Relaxed structures from a DFT study of these cases:
- a single Mo adatom on Rh(111)
- a 2-atom Mo cluster on Rh(111)
- a 3-atom Mo cluster on Rh(111)
- a 4-atom Mo cluster on Rh(111)
- a 5-atom Mo cluster on Rh(111)
- a 6-atom Mo cluster on Rh(111)

They can include metastable forms and reference structures, such as a clean host or a free molecule. Learned potentials proposed many of the starting structures, and made any amorphous part.

A slab (Mo4Rh64, net moment 2 μB), relaxed in r2SCAN+rVV10 with the first 32 atoms held:
68
Lattice="10.7147 0 0 5.3573 9.2792 0 0 0 25.1" pbc="T T F"
Rh 1.339 0.774 2
Rh 4.019 0.774 2
Rh 6.696 0.774 2
Rh 9.376 0.774 2
Rh 2.679 3.093 2
Rh 5.357 3.093 2
Rh 8.036 3.093 2
Rh 10.715 3.093 2
Rh 4.019 5.412 2
Rh 6.696 5.412 2
Rh 9.376 5.412 2
Rh 12.054 5.412 2
Rh 5.357 7.732 2
Rh 8.036 7.732 2
Rh 10.715 7.732 2
Rh 13.393 7.732 2
Rh 2.679 1.546 4.187
Rh 5.357 1.546 4.187
Rh 8.036 1.546 4.187
Rh 10.715 1.546 4.187
Rh 4.019 3.866 4.187
Rh 6.696 3.866 4.187
Rh 9.376 3.866 4.187
Rh 12.054 3.866 4.187
Rh 5.357 6.186 4.187
Rh 8.036 6.186 4.187
Rh 10.715 6.186 4.187
Rh 13.393 6.186 4.187
Rh 6.696 8.506 4.187
Rh 9.376 8.506 4.187
Rh 12.054 8.506 4.187
Rh 14.733 8.506 4.187
Rh 2.682 0.005 6.343
Rh 10.706 0.008 6.342
Rh 1.34 2.314 6.316
Rh 9.371 2.317 6.329
Rh 8.038 4.628 6.341
Rh 10.71 4.642 6.316
Rh 13.389 4.637 6.331
Rh 6.696 6.959 6.346
Rh 9.382 6.96 6.343
Rh 5.363 0.003 6.357
Rh 8.044 0.004 6.363
Rh 4.022 2.329 6.354
Rh 6.705 2.325 6.363
Rh 5.352 4.637 6.352
Rh 12.064 6.958 6.354
Rh 14.728 6.956 6.352
Rh 10.735 3.104 8.435
Rh 4.034 0.77 8.517
Rh 6.698 0.774 8.528
Rh 2.719 3.054 8.55
Rh 5.374 3.093 8.525
Rh 6.678 5.415 8.512
Rh 12.041 5.467 8.549
Rh 5.35 7.715 8.512
Rh 8.039 7.734 8.513
Rh 10.72 7.748 8.517
Rh 13.401 7.747 8.525
Rh 1.351 0.689 8.555
Rh 9.395 0.744 8.606
Rh 8.02 3.124 8.606
Rh 4.016 5.411 8.593
Rh 9.309 5.465 8.555
Mo 11.956 2.231 10.541
Mo 9.5 2.391 10.516
Mo 10.59 4.599 10.541
Mo 13.036 4.433 10.572

A slab (Mo4Rh64), relaxed in RPBE with the first 32 atoms held:
68
Lattice="10.9002 0 0 5.4501 9.4399 0 0 0 25.5347" pbc="T T F"
Rh 1.362 0.787 2.035
Rh 4.088 0.787 2.035
Rh 6.812 0.787 2.035
Rh 9.538 0.787 2.035
Rh 2.725 3.147 2.035
Rh 5.45 3.147 2.035
Rh 8.175 3.147 2.035
Rh 10.9 3.147 2.035
Rh 4.088 5.506 2.035
Rh 6.812 5.506 2.035
Rh 9.538 5.506 2.035
Rh 12.262 5.506 2.035
Rh 5.45 7.866 2.035
Rh 8.175 7.866 2.035
Rh 10.9 7.866 2.035
Rh 13.625 7.866 2.035
Rh 2.725 1.573 4.259
Rh 5.45 1.573 4.259
Rh 8.175 1.573 4.259
Rh 10.9 1.573 4.259
Rh 4.088 3.933 4.259
Rh 6.812 3.933 4.259
Rh 9.538 3.933 4.259
Rh 12.262 3.933 4.259
Rh 5.45 6.293 4.259
Rh 8.175 6.293 4.259
Rh 10.9 6.293 4.259
Rh 13.625 6.293 4.259
Rh 6.812 8.653 4.259
Rh 9.538 8.653 4.259
Rh 12.262 8.653 4.259
Rh 14.988 8.653 4.259
Rh 2.726 0.005 6.444
Rh 10.891 0.008 6.446
Rh 1.362 2.356 6.421
Rh 9.537 2.359 6.432
Rh 8.178 4.708 6.445
Rh 10.897 4.722 6.421
Rh 13.621 4.717 6.437
Rh 6.811 7.079 6.445
Rh 9.543 7.078 6.444
Rh 5.455 0.003 6.454
Rh 8.186 0.004 6.465
Rh 4.088 2.371 6.456
Rh 6.822 2.367 6.465
Rh 5.444 4.718 6.454
Rh 12.273 7.075 6.456
Rh 14.983 7.075 6.453
Rh 4.103 0.781 8.646
Rh 10.918 3.157 8.581
Rh 6.792 5.509 8.643
Rh 5.442 7.847 8.644
Rh 8.175 7.866 8.643
Rh 10.903 7.883 8.646
Rh 1.376 0.7 8.703
Rh 6.812 0.786 8.657
Rh 2.765 3.106 8.706
Rh 5.468 3.146 8.656
Rh 4.078 5.501 8.728
Rh 9.47 5.561 8.702
Rh 12.248 5.561 8.706
Rh 13.634 7.882 8.656
Rh 9.557 0.759 8.752
Rh 8.16 3.177 8.751
Mo 12.144 2.275 10.716
Mo 9.671 2.437 10.688
Mo 10.768 4.66 10.717
Mo 13.226 4.489 10.762

A slab (Mo4Rh64, net moment 3.3 μB), relaxed in r2SCAN+rVV10 with the first 32 atoms held:
68
Lattice="10.7147 0 0 5.3573 9.2792 0 0 0 25.1" pbc="T T F"
Rh 1.339 0.774 2
Rh 4.019 0.774 2
Rh 6.696 0.774 2
Rh 9.376 0.774 2
Rh 2.679 3.093 2
Rh 5.357 3.093 2
Rh 8.036 3.093 2
Rh 10.715 3.093 2
Rh 4.019 5.412 2
Rh 6.696 5.412 2
Rh 9.376 5.412 2
Rh 12.054 5.412 2
Rh 5.357 7.732 2
Rh 8.036 7.732 2
Rh 10.715 7.732 2
Rh 13.393 7.732 2
Rh 2.679 1.546 4.187
Rh 5.357 1.546 4.187
Rh 8.036 1.546 4.187
Rh 10.715 1.546 4.187
Rh 4.019 3.866 4.187
Rh 6.696 3.866 4.187
Rh 9.376 3.866 4.187
Rh 12.054 3.866 4.187
Rh 5.357 6.186 4.187
Rh 8.036 6.186 4.187
Rh 10.715 6.186 4.187
Rh 13.393 6.186 4.187
Rh 6.696 8.506 4.187
Rh 9.376 8.506 4.187
Rh 12.054 8.506 4.187
Rh 14.733 8.506 4.187
Rh 2.679 0.008 6.336
Rh 1.347 2.315 6.336
Rh 4.01 2.315 6.336
Rh 6.697 2.311 6.331
Rh 9.375 2.311 6.331
Rh 5.35 4.644 6.331
Rh 8.036 4.639 6.333
Rh 10.722 4.644 6.331
Rh 6.689 6.964 6.331
Rh 9.383 6.964 6.331
Rh 0.02 0.012 6.373
Rh 5.337 0.012 6.373
Rh 8.036 0.004 6.351
Rh 2.679 4.616 6.373
Rh 4.021 6.957 6.351
Rh 12.051 6.957 6.351
Rh 6.721 0.773 8.529
Rh 9.351 0.773 8.529
Rh 8.036 3.089 8.503
Rh 5.459 3.152 8.533
Rh 10.613 3.152 8.533
Rh 4.03 5.434 8.529
Rh 6.693 5.415 8.503
Rh 9.379 5.415 8.503
Rh 12.042 5.434 8.529
Rh 8.036 7.615 8.533
Rh 5.345 7.711 8.529
Rh 10.727 7.711 8.529
Rh 13.393 7.732 8.504
Rh 1.272 0.734 8.597
Rh 4.085 0.734 8.597
Rh 2.678 3.17 8.597
Mo 4.097 2.365 10.414
Mo 11.974 2.365 10.415
Mo 8.036 9.188 10.415
Mo 2.678 1.546 12.173

A slab (Mo4Rh64), relaxed in RPBE with the first 32 atoms held:
68
Lattice="10.9002 0 0 5.4501 9.4399 0 0 0 25.5347" pbc="T T F"
Rh 1.362 0.787 2.035
Rh 4.088 0.787 2.035
Rh 6.812 0.787 2.035
Rh 9.538 0.787 2.035
Rh 2.725 3.147 2.035
Rh 5.45 3.147 2.035
Rh 8.175 3.147 2.035
Rh 10.9 3.147 2.035
Rh 4.088 5.506 2.035
Rh 6.812 5.506 2.035
Rh 9.538 5.506 2.035
Rh 12.262 5.506 2.035
Rh 5.45 7.866 2.035
Rh 8.175 7.866 2.035
Rh 10.9 7.866 2.035
Rh 13.625 7.866 2.035
Rh 2.725 1.573 4.259
Rh 5.45 1.573 4.259
Rh 8.175 1.573 4.259
Rh 10.9 1.573 4.259
Rh 4.088 3.933 4.259
Rh 6.812 3.933 4.259
Rh 9.538 3.933 4.259
Rh 12.262 3.933 4.259
Rh 5.45 6.293 4.259
Rh 8.175 6.293 4.259
Rh 10.9 6.293 4.259
Rh 13.625 6.293 4.259
Rh 6.812 8.653 4.259
Rh 9.538 8.653 4.259
Rh 12.262 8.653 4.259
Rh 14.988 8.653 4.259
Rh 2.725 0.009 6.441
Rh 8.175 0.005 6.449
Rh 1.371 2.355 6.441
Rh 4.079 2.355 6.441
Rh 6.811 2.352 6.434
Rh 9.54 2.352 6.434
Rh 5.443 4.722 6.434
Rh 8.175 4.72 6.434
Rh 10.908 4.722 6.434
Rh 4.092 7.077 6.449
Rh 6.807 7.085 6.434
Rh 9.543 7.085 6.434
Rh 12.258 7.077 6.449
Rh 0.022 0.013 6.475
Rh 5.428 0.013 6.475
Rh 2.725 4.694 6.474
Rh 8.175 3.146 8.636
Rh 6.812 5.507 8.636
Rh 9.539 5.507 8.636
Rh 13.625 7.866 8.633
Rh 1.292 0.746 8.746
Rh 4.158 0.745 8.746
Rh 6.84 0.785 8.661
Rh 9.511 0.785 8.661
Rh 2.725 3.228 8.745
Rh 5.552 3.205 8.686
Rh 10.799 3.205 8.685
Rh 4.1 5.53 8.661
Rh 12.25 5.53 8.661
Rh 8.175 7.749 8.685
Rh 5.436 7.844 8.661
Rh 10.915 7.844 8.661
Mo 4.148 2.395 10.587
Mo 12.202 2.394 10.588
Mo 8.175 9.37 10.588
Mo 2.725 1.573 12.375

A slab (Mo5Rh64), relaxed in PBEsol with the first 32 atoms held:
69
Lattice="10.692 0 0 5.346 9.2596 0 0 0 25.047" pbc="T T F"
Rh 1.336 0.772 1.996
Rh 4.01 0.772 1.996
Rh 6.682 0.772 1.996
Rh 9.356 0.772 1.996
Rh 2.673 3.087 1.996
Rh 5.346 3.087 1.996
Rh 8.019 3.087 1.996
Rh 10.692 3.087 1.996
Rh 4.01 5.401 1.996
Rh 6.682 5.401 1.996
Rh 9.356 5.401 1.996
Rh 12.028 5.401 1.996
Rh 5.346 7.716 1.996
Rh 8.019 7.716 1.996
Rh 10.692 7.716 1.996
Rh 13.365 7.716 1.996
Rh 2.673 1.543 4.178
Rh 5.346 1.543 4.178
Rh 8.019 1.543 4.178
Rh 10.692 1.543 4.178
Rh 4.01 3.858 4.178
Rh 6.682 3.858 4.178
Rh 9.356 3.858 4.178
Rh 12.028 3.858 4.178
Rh 5.346 6.173 4.178
Rh 8.019 6.173 4.178
Rh 10.692 6.173 4.178
Rh 13.365 6.173 4.178
Rh 6.682 8.488 4.178
Rh 9.356 8.488 4.178
Rh 12.028 8.488 4.178
Rh 14.702 8.488 4.178
Rh 0.004 -0.001 6.332
Rh 2.674 -0.001 6.312
Rh 8.009 0 6.336
Rh 1.339 2.321 6.339
Rh 4.003 2.307 6.342
Rh 6.682 2.309 6.334
Rh 9.354 2.32 6.331
Rh 2.67 4.624 6.332
Rh 5.352 4.63 6.335
Rh 8.028 4.635 6.341
Rh 10.686 4.637 6.318
Rh 9.354 6.95 6.318
Rh 14.697 6.949 6.335
Rh 6.688 6.952 6.34
Rh 12.018 6.952 6.312
Rh 10.688 9.251 6.318
Rh 1.29 0.804 8.534
Rh 4.03 0.818 8.514
Rh 6.712 0.79 8.55
Rh 9.35 0.774 8.488
Rh 2.677 3.087 8.525
Rh 5.356 3.101 8.494
Rh 8.007 3.071 8.492
Rh 10.69 3.058 8.547
Rh 4.029 5.399 8.496
Rh 6.676 5.396 8.499
Rh 12.087 5.381 8.471
Rh 5.329 7.717 8.498
Rh 10.695 7.701 8.526
Rh 13.413 7.735 8.54
Rh 9.324 5.365 8.579
Rh 7.967 7.704 8.558
Mo 2.779 0.02 10.47
Mo 10.809 4.838 10.523
Mo 12.015 6.811 10.545
Mo 9.329 7.001 10.585
Mo 10.536 9.177 10.581

A slab (Mo5Rh64), relaxed in PBEsol with the first 32 atoms held:
69
Lattice="10.692 0 0 5.346 9.2596 0 0 0 25.047" pbc="T T F"
Rh 1.336 0.772 1.996
Rh 4.01 0.772 1.996
Rh 6.682 0.772 1.996
Rh 9.356 0.772 1.996
Rh 2.673 3.087 1.996
Rh 5.346 3.087 1.996
Rh 8.019 3.087 1.996
Rh 10.692 3.087 1.996
Rh 4.01 5.401 1.996
Rh 6.682 5.401 1.996
Rh 9.356 5.401 1.996
Rh 12.028 5.401 1.996
Rh 5.346 7.716 1.996
Rh 8.019 7.716 1.996
Rh 10.692 7.716 1.996
Rh 13.365 7.716 1.996
Rh 2.673 1.543 4.178
Rh 5.346 1.543 4.178
Rh 8.019 1.543 4.178
Rh 10.692 1.543 4.178
Rh 4.01 3.858 4.178
Rh 6.682 3.858 4.178
Rh 9.356 3.858 4.178
Rh 12.028 3.858 4.178
Rh 5.346 6.173 4.178
Rh 8.019 6.173 4.178
Rh 10.692 6.173 4.178
Rh 13.365 6.173 4.178
Rh 6.682 8.488 4.178
Rh 9.356 8.488 4.178
Rh 12.028 8.488 4.178
Rh 14.702 8.488 4.178
Rh 0.005 0 6.326
Rh 2.668 0.012 6.319
Rh 8.014 0.007 6.33
Rh 3.997 2.314 6.318
Rh 6.69 2.317 6.335
Rh 9.363 2.317 6.31
Rh 2.675 4.626 6.326
Rh 5.341 4.621 6.33
Rh 8.026 4.626 6.309
Rh 10.694 4.623 6.311
Rh 4.015 6.942 6.334
Rh 9.359 6.937 6.333
Rh 12.021 6.947 6.33
Rh 6.688 6.954 6.33
Rh 10.696 9.258 6.339
Rh 12.017 2.321 6.358
Rh 9.351 0.714 8.52
Rh 1.357 0.754 8.5
Rh 4.017 0.769 8.478
Rh 6.674 0.759 8.512
Rh 2.698 3.079 8.499
Rh 5.331 3.086 8.54
Rh 7.975 3.111 8.539
Rh 10.739 3.058 8.548
Rh 4 5.402 8.499
Rh 6.635 5.43 8.519
Rh 9.314 5.429 8.541
Rh 12.074 5.435 8.52
Rh 5.341 7.725 8.5
Rh 8.013 7.731 8.539
Rh 10.699 7.734 8.511
Rh 13.364 7.716 8.482
Mo 9.27 2.322 10.448
Mo 10.646 4.695 10.45
Mo 6.858 3.974 10.594
Mo 8.01 5.964 10.595
Mo 9.02 4.053 12.033

A slab (Mo5Rh64), relaxed in PBEsol with the first 32 atoms held:
69
Lattice="10.692 0 0 5.346 9.2596 0 0 0 25.047" pbc="T T F"
Rh 1.336 0.772 1.996
Rh 4.01 0.772 1.996
Rh 6.682 0.772 1.996
Rh 9.356 0.772 1.996
Rh 2.673 3.087 1.996
Rh 5.346 3.087 1.996
Rh 8.019 3.087 1.996
Rh 10.692 3.087 1.996
Rh 4.01 5.401 1.996
Rh 6.682 5.401 1.996
Rh 9.356 5.401 1.996
Rh 12.028 5.401 1.996
Rh 5.346 7.716 1.996
Rh 8.019 7.716 1.996
Rh 10.692 7.716 1.996
Rh 13.365 7.716 1.996
Rh 2.673 1.543 4.178
Rh 5.346 1.543 4.178
Rh 8.019 1.543 4.178
Rh 10.692 1.543 4.178
Rh 4.01 3.858 4.178
Rh 6.682 3.858 4.178
Rh 9.356 3.858 4.178
Rh 12.028 3.858 4.178
Rh 5.346 6.173 4.178
Rh 8.019 6.173 4.178
Rh 10.692 6.173 4.178
Rh 13.365 6.173 4.178
Rh 6.682 8.488 4.178
Rh 9.356 8.488 4.178
Rh 12.028 8.488 4.178
Rh 14.702 8.488 4.178
Rh 5.347 0.004 6.319
Rh 8.019 0.004 6.319
Rh 1.337 2.317 6.328
Rh 4.019 2.318 6.319
Rh 6.683 2.317 6.333
Rh 9.346 2.318 6.319
Rh 5.349 4.618 6.344
Rh 8.017 4.618 6.344
Rh 10.693 4.639 6.336
Rh 13.365 4.638 6.336
Rh 4.008 6.934 6.327
Rh 6.683 6.938 6.34
Rh 9.357 6.934 6.327
Rh 12.029 6.949 6.308
Rh 5.344 9.252 6.32
Rh 8.022 9.252 6.32
Rh 6.684 0.747 8.483
Rh 1.337 0.766 8.477
Rh 3.923 0.813 8.505
Rh 9.444 0.813 8.505
Rh 2.649 3.111 8.485
Rh 10.716 3.111 8.485
Rh 4.017 5.39 8.495
Rh 6.683 5.405 8.503
Rh 9.349 5.39 8.495
Rh 5.349 7.712 8.492
Rh 8.017 7.712 8.492
Rh 10.644 7.684 8.501
Rh 13.413 7.683 8.501
Rh 5.275 3.108 8.604
Rh 8.091 3.109 8.604
Rh 12.029 5.411 8.6
Mo 6.683 2.31 10.435
Mo 5.236 0.076 10.537
Mo 8.133 0.072 10.536
Mo 12.028 7.329 10.546
Mo 6.686 0.526 12.339

A slab (Mo5Rh64, net moment 3 μB), relaxed in r2SCAN+rVV10 with the first 32 atoms held:
69
Lattice="10.7147 0 0 5.3573 9.2792 0 0 0 25.1" pbc="T T F"
Rh 1.339 0.774 2
Rh 4.019 0.774 2
Rh 6.696 0.774 2
Rh 9.376 0.774 2
Rh 2.679 3.093 2
Rh 5.357 3.093 2
Rh 8.036 3.093 2
Rh 10.715 3.093 2
Rh 4.019 5.412 2
Rh 6.696 5.412 2
Rh 9.376 5.412 2
Rh 12.054 5.412 2
Rh 5.357 7.732 2
Rh 8.036 7.732 2
Rh 10.715 7.732 2
Rh 13.393 7.732 2
Rh 2.679 1.546 4.187
Rh 5.357 1.546 4.187
Rh 8.036 1.546 4.187
Rh 10.715 1.546 4.187
Rh 4.019 3.866 4.187
Rh 6.696 3.866 4.187
Rh 9.376 3.866 4.187
Rh 12.054 3.866 4.187
Rh 5.357 6.186 4.187
Rh 8.036 6.186 4.187
Rh 10.715 6.186 4.187
Rh 13.393 6.186 4.187
Rh 6.696 8.506 4.187
Rh 9.376 8.506 4.187
Rh 12.054 8.506 4.187
Rh 14.733 8.506 4.187
Rh 2.678 0.001 6.322
Rh 8.025 0.001 6.348
Rh 1.343 2.327 6.347
Rh 9.371 2.325 6.344
Rh 2.678 4.632 6.345
Rh 10.706 4.646 6.33
Rh 9.373 6.967 6.334
Rh 12.043 6.967 6.326
Rh 5.36 9.276 6.344
Rh 10.709 9.271 6.334
Rh 4.012 2.311 6.361
Rh 6.695 2.316 6.351
Rh 5.366 4.639 6.357
Rh 8.045 4.647 6.359
Rh 6.703 6.967 6.356
Rh 14.729 6.962 6.353
Rh 4.036 0.816 8.542
Rh 9.366 0.775 8.514
Rh 5.367 3.106 8.523
Rh 8.024 3.078 8.517
Rh 4.036 5.409 8.524
Rh 6.692 5.408 8.526
Rh 12.116 5.387 8.478
Rh 5.341 7.733 8.526
Rh 1.28 0.812 8.553
Rh 6.728 0.789 8.574
Rh 2.682 3.091 8.55
Rh 10.711 3.062 8.571
Rh 9.346 5.38 8.62
Rh 7.984 7.722 8.582
Rh 10.721 7.712 8.551
Rh 13.444 7.752 8.566
Mo 2.748 0.045 10.481
Mo 10.856 4.846 10.546
Mo 12.06 6.795 10.571
Mo 9.348 7.065 10.628
Mo 10.543 9.179 10.62

A slab (Mo5Rh64), relaxed in RPBE with the first 32 atoms held:
69
Lattice="10.9002 0 0 5.4501 9.4399 0 0 0 25.5347" pbc="T T F"
Rh 1.362 0.787 2.035
Rh 4.088 0.787 2.035
Rh 6.812 0.787 2.035
Rh 9.538 0.787 2.035
Rh 2.725 3.147 2.035
Rh 5.45 3.147 2.035
Rh 8.175 3.147 2.035
Rh 10.9 3.147 2.035
Rh 4.088 5.506 2.035
Rh 6.812 5.506 2.035
Rh 9.538 5.506 2.035
Rh 12.262 5.506 2.035
Rh 5.45 7.866 2.035
Rh 8.175 7.866 2.035
Rh 10.9 7.866 2.035
Rh 13.625 7.866 2.035
Rh 2.725 1.573 4.259
Rh 5.45 1.573 4.259
Rh 8.175 1.573 4.259
Rh 10.9 1.573 4.259
Rh 4.088 3.933 4.259
Rh 6.812 3.933 4.259
Rh 9.538 3.933 4.259
Rh 12.262 3.933 4.259
Rh 5.45 6.293 4.259
Rh 8.175 6.293 4.259
Rh 10.9 6.293 4.259
Rh 13.625 6.293 4.259
Rh 6.812 8.653 4.259
Rh 9.538 8.653 4.259
Rh 12.262 8.653 4.259
Rh 14.988 8.653 4.259
Rh 2.725 -0.001 6.429
Rh 9.534 2.365 6.446
Rh 2.722 4.714 6.449
Rh 10.892 4.727 6.436
Rh 9.536 7.087 6.44
Rh 12.249 7.087 6.434
Rh 5.453 9.437 6.446
Rh 10.893 9.43 6.442
Rh 8.163 0 6.451
Rh 4.081 2.35 6.461
Rh 6.812 2.354 6.451
Rh 12.265 2.366 6.453
Rh 5.459 4.721 6.452
Rh 8.188 4.729 6.462
Rh 6.822 7.089 6.461
Rh 14.983 7.085 6.453
Rh 9.529 0.785 8.648
Rh 12.326 5.479 8.628
Rh 1.308 0.821 8.693
Rh 4.106 0.837 8.686
Rh 6.842 0.806 8.71
Rh 2.727 3.145 8.685
Rh 8.163 3.13 8.65
Rh 10.895 3.112 8.705
Rh 5.462 3.162 8.651
Rh 4.109 5.504 8.654
Rh 6.811 5.501 8.657
Rh 5.433 7.867 8.658
Rh 8.126 7.857 8.742
Rh 10.911 7.851 8.71
Rh 13.675 7.882 8.705
Rh 9.512 5.471 8.773
Mo 2.822 0.049 10.663
Mo 11.05 4.924 10.725
Mo 12.237 6.885 10.753
Mo 9.534 7.175 10.796
Mo 10.678 9.343 10.808

A slab (Mo5Rh64, net moment 3 μB), relaxed in r2SCAN+rVV10 with the first 32 atoms held:
69
Lattice="10.7147 0 0 5.3573 9.2792 0 0 0 25.1" pbc="T T F"
Rh 1.339 0.774 2
Rh 4.019 0.774 2
Rh 6.696 0.774 2
Rh 9.376 0.774 2
Rh 2.679 3.093 2
Rh 5.357 3.093 2
Rh 8.036 3.093 2
Rh 10.715 3.093 2
Rh 4.019 5.412 2
Rh 6.696 5.412 2
Rh 9.376 5.412 2
Rh 12.054 5.412 2
Rh 5.357 7.732 2
Rh 8.036 7.732 2
Rh 10.715 7.732 2
Rh 13.393 7.732 2
Rh 2.679 1.546 4.187
Rh 5.357 1.546 4.187
Rh 8.036 1.546 4.187
Rh 10.715 1.546 4.187
Rh 4.019 3.866 4.187
Rh 6.696 3.866 4.187
Rh 9.376 3.866 4.187
Rh 12.054 3.866 4.187
Rh 5.357 6.186 4.187
Rh 8.036 6.186 4.187
Rh 10.715 6.186 4.187
Rh 13.393 6.186 4.187
Rh 6.696 8.506 4.187
Rh 9.376 8.506 4.187
Rh 12.054 8.506 4.187
Rh 14.733 8.506 4.187
Rh 0.006 0 6.339
Rh 2.673 0.014 6.333
Rh 8.029 0.006 6.343
Rh 4.003 2.317 6.333
Rh 6.704 2.321 6.349
Rh 9.382 2.32 6.323
Rh 2.682 4.635 6.338
Rh 5.354 4.629 6.344
Rh 8.045 4.634 6.324
Rh 10.717 4.633 6.323
Rh 6.704 6.968 6.344
Rh 9.378 6.952 6.349
Rh 12.045 6.962 6.343
Rh 12.042 2.326 6.379
Rh 4.024 6.956 6.351
Rh 10.717 9.278 6.358
Rh 9.368 0.709 8.546
Rh 1.356 0.755 8.527
Rh 4.023 0.77 8.507
Rh 6.685 0.76 8.535
Rh 2.703 3.087 8.527
Rh 4.008 5.413 8.525
Rh 6.644 5.443 8.543
Rh 12.105 5.45 8.546
Rh 5.352 7.741 8.525
Rh 10.72 7.749 8.535
Rh 13.392 7.733 8.509
Rh 5.338 3.093 8.567
Rh 7.991 3.115 8.566
Rh 10.761 3.066 8.567
Rh 9.334 5.441 8.566
Rh 8.026 7.749 8.567
Mo 9.297 2.32 10.47
Mo 10.675 4.709 10.471
Mo 6.873 3.99 10.621
Mo 8.018 5.973 10.62
Mo 9.066 4.046 12.062

A slab (Mo5Rh64), relaxed in RPBE with the first 32 atoms held:
69
Lattice="10.9002 0 0 5.4501 9.4399 0 0 0 25.5347" pbc="T T F"
Rh 1.362 0.787 2.035
Rh 4.088 0.787 2.035
Rh 6.812 0.787 2.035
Rh 9.538 0.787 2.035
Rh 2.725 3.147 2.035
Rh 5.45 3.147 2.035
Rh 8.175 3.147 2.035
Rh 10.9 3.147 2.035
Rh 4.088 5.506 2.035
Rh 6.812 5.506 2.035
Rh 9.538 5.506 2.035
Rh 12.262 5.506 2.035
Rh 5.45 7.866 2.035
Rh 8.175 7.866 2.035
Rh 10.9 7.866 2.035
Rh 13.625 7.866 2.035
Rh 2.725 1.573 4.259
Rh 5.45 1.573 4.259
Rh 8.175 1.573 4.259
Rh 10.9 1.573 4.259
Rh 4.088 3.933 4.259
Rh 6.812 3.933 4.259
Rh 9.538 3.933 4.259
Rh 12.262 3.933 4.259
Rh 5.45 6.293 4.259
Rh 8.175 6.293 4.259
Rh 10.9 6.293 4.259
Rh 13.625 6.293 4.259
Rh 6.812 8.653 4.259
Rh 9.538 8.653 4.259
Rh 12.262 8.653 4.259
Rh 14.988 8.653 4.259
Rh 0.004 0 6.443
Rh 2.719 0.013 6.434
Rh 8.17 0.007 6.445
Rh 4.073 2.359 6.434
Rh 9.543 2.363 6.43
Rh 2.727 4.716 6.442
Rh 8.183 4.715 6.428
Rh 10.901 4.713 6.43
Rh 12.254 7.081 6.445
Rh 6.822 2.363 6.453
Rh 12.248 2.368 6.479
Rh 5.447 4.71 6.451
Rh 4.093 7.077 6.451
Rh 6.819 7.087 6.45
Rh 9.54 7.07 6.453
Rh 10.903 9.438 6.455
Rh 4.095 0.782 8.637
Rh 13.624 7.867 8.643
Rh 9.53 0.725 8.697
Rh 1.384 0.766 8.658
Rh 6.8 0.769 8.667
Rh 2.753 3.139 8.658
Rh 5.434 3.146 8.708
Rh 10.958 3.113 8.716
Rh 8.126 3.172 8.717
Rh 4.074 5.507 8.659
Rh 6.758 5.538 8.699
Rh 9.491 5.537 8.717
Rh 12.312 5.544 8.697
Rh 5.443 7.878 8.659
Rh 8.167 7.881 8.708
Rh 10.909 7.886 8.667
Mo 9.456 2.394 10.638
Mo 10.83 4.772 10.639
Mo 7.001 4.069 10.8
Mo 8.154 6.062 10.8
Mo 9.209 4.123 12.272

A slab (Mo6Rh64), relaxed in PBEsol with the first 32 atoms held:
70
Lattice="10.692 0 0 5.346 9.2596 0 0 0 25.047" pbc="T T F"
Rh 1.336 0.772 1.996
Rh 4.01 0.772 1.996
Rh 6.682 0.772 1.996
Rh 9.356 0.772 1.996
Rh 2.673 3.087 1.996
Rh 5.346 3.087 1.996
Rh 8.019 3.087 1.996
Rh 10.692 3.087 1.996
Rh 4.01 5.401 1.996
Rh 6.682 5.401 1.996
Rh 9.356 5.401 1.996
Rh 12.028 5.401 1.996
Rh 5.346 7.716 1.996
Rh 8.019 7.716 1.996
Rh 10.692 7.716 1.996
Rh 13.365 7.716 1.996
Rh 2.673 1.543 4.178
Rh 5.346 1.543 4.178
Rh 8.019 1.543 4.178
Rh 10.692 1.543 4.178
Rh 4.01 3.858 4.178
Rh 6.682 3.858 4.178
Rh 9.356 3.858 4.178
Rh 12.028 3.858 4.178
Rh 5.346 6.173 4.178
Rh 8.019 6.173 4.178
Rh 10.692 6.173 4.178
Rh 13.365 6.173 4.178
Rh 6.682 8.488 4.178
Rh 9.356 8.488 4.178
Rh 12.028 8.488 4.178
Rh 14.702 8.488 4.178
Rh 2.666 0.002 6.336
Rh 5.343 0.003 6.33
Rh 8.025 0.002 6.339
Rh 10.687 0.006 6.324
Rh 1.335 2.309 6.35
Rh 4.02 2.317 6.342
Rh 6.682 2.316 6.315
Rh 9.352 2.302 6.349
Rh 2.676 4.625 6.341
Rh 5.349 4.626 6.313
Rh 8.014 4.626 6.321
Rh 10.686 4.623 6.342
Rh 6.695 6.939 6.302
Rh 9.354 6.937 6.334
Rh 12.035 6.943 6.336
Rh 14.698 6.945 6.312
Rh 5.347 7.705 8.432
Rh 6.671 0.727 8.536
Rh 4.009 0.77 8.5
Rh 2.663 3.074 8.501
Rh 8.07 3.081 8.514
Rh 10.707 3.086 8.512
Rh 6.684 5.41 8.507
Rh 12.013 5.391 8.494
Rh 10.701 7.711 8.492
Rh 8.095 7.754 8.546
Rh 1.366 0.782 8.573
Rh 9.317 0.769 8.609
Rh 5.307 3.08 8.585
Rh 3.959 5.388 8.553
Rh 9.392 5.415 8.556
Rh 13.324 7.722 8.575
Mo 6.789 2.42 10.472
Mo 6.764 7.099 10.485
Mo 5.29 9.108 10.533
Mo 7.849 4.541 10.612
Mo 5.399 4.714 10.581
Mo 14.775 7.085 10.558
